Relaxed surfaces of TiC2O6 (Pa-3)

Miller indices refer to the conventional cell with roughly a = 7.4 Å. A slab's termination, or an adsorbate's site, needn't be the most stable one. Unless it was free, the lattice is the bulk crystal's, which may come from another functional.

A (111) slab (24 C, 72 O and 12 Ti atoms), relaxed in r2SCAN:
108
Lattice="10.6432 0 0 5.3216 9.2173 0 0 0 28.3781" pbc="T T F"
O 2.546 0.86 7.938
O 8.625 1.775 7.938
O 4.794 6.582 7.938
C 7.672 1.351 8.542
C 2.656 1.897 8.542
C 5.637 5.969 8.542
O 6.564 2.006 8.775
O 3.777 2.53 8.775
O 5.624 4.681 8.775
O 7.644 0.092 9.048
O 1.579 2.551 9.048
O 6.741 6.574 9.048
O 10.973 4.908 9.443
O 9.407 6.477 9.443
O 11.549 7.049 9.443
C 10.643 6.145 9.453
Ti 5.322 3.072 9.682
Ti 10.713 3.027 9.942
Ti 7.908 7.643 9.942
Ti 13.309 7.765 9.942
C 0 0 10.185
O 10.155 1.181 10.203
O 15.187 8.204 10.203
O 6.589 9.05 10.203
O 8.868 3.445 10.357
O 13.869 5.958 10.357
O 9.193 9.032 10.357
O 5.097 1.547 11.032
O 6.755 3.64 11.032
O 4.113 4.03 11.032
C 4.592 0.419 11.231
C 7.985 3.768 11.231
C 3.388 5.031 11.231
O 11.389 3.192 11.671
O 7.713 6.976 11.671
O 12.828 8.267 11.671
O 8.416 4.243 12.359
O 13.404 5.167 12.359
O 10.11 9.025 12.359
C 11.378 2.642 12.843
C 7.243 7.26 12.843
C 13.309 8.533 12.843
O 10.755 1.546 13.016
O 6.605 8.347 13.016
O 14.57 8.541 13.016
O 11.985 3.2 13.795
O 7.422 6.455 13.795
O 12.523 8.78 13.795
O 5.743 1.87 13.924
C 5.322 3.072 13.916
O 4.069 3.308 13.924
O 6.152 4.039 13.924
Ti 0 0 14.189
Ti 5.322 0 14.189
Ti 2.661 4.609 14.189
Ti 7.982 4.609 14.189
O 9.813 5.178 14.454
O 11.895 5.909 14.454
C 10.643 6.145 14.462
O 10.221 7.347 14.454
O 3.442 0.438 14.583
O 8.543 2.762 14.583
O 3.98 6.018 14.583
O 1.395 0.676 15.362
O 9.36 0.87 15.362
O 5.21 7.671 15.362
C 2.656 0.685 15.535
C 8.722 1.958 15.535
C 4.587 6.575 15.535
O 5.855 0.192 16.019
O 2.561 4.05 16.019
O 7.549 4.975 16.019
O 3.137 0.95 16.707
O 8.252 2.242 16.707
O 4.576 6.025 16.707
C 12.577 4.186 17.147
C 7.98 5.45 17.147
C 11.373 8.799 17.147
O 11.852 5.188 17.346
O 9.21 5.577 17.346
O 10.868 7.67 17.346
O 6.772 0.185 18.021
O 2.096 3.26 18.021
O 7.097 5.772 18.021
C 0 0 18.193
O 9.376 0.167 18.175
O 0.778 1.014 18.175
O 5.81 8.037 18.175
Ti 2.656 1.453 18.436
Ti 8.057 1.574 18.436
Ti 5.252 6.191 18.436
Ti 10.643 6.145 18.696
O 4.416 2.168 18.935
O 6.558 2.74 18.935
C 5.322 3.072 18.925
O 4.992 4.309 18.935
O 9.223 2.643 19.331
O 14.385 6.666 19.331
O 8.321 9.125 19.331
O 10.341 4.536 19.604
O 12.188 6.687 19.604
O 9.401 7.211 19.604
C 10.328 3.248 19.837
C 13.309 7.32 19.837
C 8.293 7.866 19.837
O 11.171 2.635 20.44
O 7.34 7.443 20.44
O 13.419 8.357 20.44
